Relaxed structures: R-3m Sb(0001) on Im-3m W(111)

1 cell of Sb(0001) on 1 of W(111), with [11-20] along [10-1]; the film is strained by +3.2% and +3.2% in the plane and −4.3% along its normal. The learned potential PET-MAD placed the film on the substrate, for up to three pairs of terminations. DFT then relaxed up to 6 Å on each side of the interface, with the rest of the substrate held and the rest of the film rigid, and the same atoms of each slab alone.

The interface (Sb8W13), relaxed in r2SCAN+rVV10:
21
Lattice="4.4673 0 0 -2.2336 3.8688 0 0 0 38.4" pbc="T T F"
W -2.229 3.865 7.142
W 2.24 1.286 7.873
W 0.004 2.573 8.66
W -2.23 3.867 9.63
W 2.237 1.288 10.546
W 0.002 2.579 11.456
W 0 0 12.379
W 2.231 1.291 13.303
W 0.002 2.578 14.214
W 4.466 0.001 15.12
W 2.24 1.286 15.976
W 0.002 2.578 16.947
W 4.463 0.003 17.786
Sb 2.246 1.282 18.862
Sb -2.124 3.802 20.695
Sb 0.049 2.548 22.415
Sb 2.343 1.221 24.001
Sb -2.123 3.799 26.156
Sb 0.108 2.51 27.587
Sb 2.344 1.223 29.849
Sb -2.123 3.801 31.289

The strained slab of R-3m Sb(0001) alone (Sb8), relaxed in r2SCAN+rVV10:
8
Lattice="4.4673 0 0 -2.2336 3.8688 0 0 0 25.6" pbc="T T F"
Sb 2.215 1.302 6.556
Sb 4.459 0.007 8.034
Sb -0.016 2.586 10.261
Sb 2.233 1.288 11.723
Sb 2.234 3.866 13.878
Sb -0.002 2.577 15.309
Sb 2.234 1.289 17.572
Sb 2.234 3.867 19.011
